Relaxed surfaces of NiRh3 (P63/mmc)

Miller indices refer to the conventional cell with roughly a = 5.3 Å, c = 4.3 Å. A slab's termination, or an adsorbate's site, needn't be the most stable one. Unless it was free, the lattice is the bulk crystal's, which may come from another functional.

A (0001) slab (4 Ni and 12 Rh atoms, net moment 10.7 μB), relaxed in RPBE:
16
Lattice="5.4038 0 0 -2.7019 4.6798 0 0 0 20.8762" pbc="T T F"
Rh 1.356 0.783 7.215
Rh 4.048 0.783 7.215
Ni 0 3.12 7.241
Rh 2.702 3.114 7.215
Ni 2.702 1.56 9.343
Rh 0 1.579 9.362
Rh -1.335 3.89 9.362
Rh 1.335 3.89 9.362
Rh 1.367 0.789 11.514
Rh 4.036 0.789 11.514
Ni 0 3.12 11.533
Rh 2.702 3.101 11.514
Ni 2.702 1.56 13.635
Rh 0 1.565 13.662
Rh -1.346 3.897 13.662
Rh 1.346 3.897 13.662

A (0001) slab with N added as an adsorbate (1 N, 4 Ni and 12 Rh atoms, net moment 7.7 μB), relaxed in RPBE with the first 8 atoms held:
17
Lattice="5.4038 0 0 -2.7019 4.6798 0 0 0 20.8762" pbc="T T F"
Rh 1.356 0.783 5.965
Rh 4.048 0.783 5.965
Ni 0 3.12 5.991
Rh 2.702 3.114 5.965
Rh 0 1.579 8.112
Ni 2.702 1.56 8.093
Rh -1.335 3.89 8.112
Rh 1.335 3.89 8.112
Rh 1.357 0.784 10.266
Rh 4.047 0.784 10.266
Ni 0 3.12 10.253
Rh 2.702 3.113 10.266
Ni 2.702 1.56 12.351
Rh 0 1.534 12.494
Rh -1.373 3.913 12.494
Rh 1.373 3.913 12.494
N 0 3.12 13.539

A (0001) slab with O added as an adsorbate (4 Ni, 1 O and 12 Rh atoms, net moment 8 μB), relaxed in RPBE with the first 8 atoms held:
17
Lattice="5.4038 0 0 -2.7019 4.6798 0 0 0 20.8762" pbc="T T F"
Rh 1.356 0.783 5.965
Rh 4.048 0.783 5.965
Ni 0 3.12 5.991
Rh 2.702 3.114 5.965
Rh 0 1.579 8.112
Ni 2.702 1.56 8.093
Rh -1.335 3.89 8.112
Rh 1.335 3.89 8.112
Rh 1.361 0.786 10.254
Rh 4.043 0.786 10.254
Ni 0 3.12 10.259
Rh 2.702 3.108 10.254
Ni 2.702 1.56 12.335
Rh 0 1.52 12.48
Rh -1.385 3.92 12.48
Rh 1.385 3.92 12.48
O 0 3.12 13.656

A (0001) slab with O added as an adsorbate (4 Ni, 1 O and 12 Rh atoms, net moment 8.1 μB), relaxed in RPBE with the first 8 atoms held:
17
Lattice="5.4038 0 0 -2.7019 4.6798 0 0 0 20.8762" pbc="T T F"
Rh 1.356 0.783 5.965
Rh 4.048 0.783 5.965
Ni 0 3.12 5.991
Rh 2.702 3.114 5.965
Rh 0 1.579 8.112
Ni 2.702 1.56 8.093
Rh -1.335 3.89 8.112
Rh 1.335 3.89 8.112
Rh 1.362 0.786 10.254
Rh 4.042 0.786 10.254
Ni 0 3.12 10.301
Rh 2.702 3.107 10.254
Ni 2.702 1.56 12.366
Rh 0 1.603 12.492
Rh -1.314 3.878 12.492
Rh 1.314 3.878 12.492
O 0 0 13.7
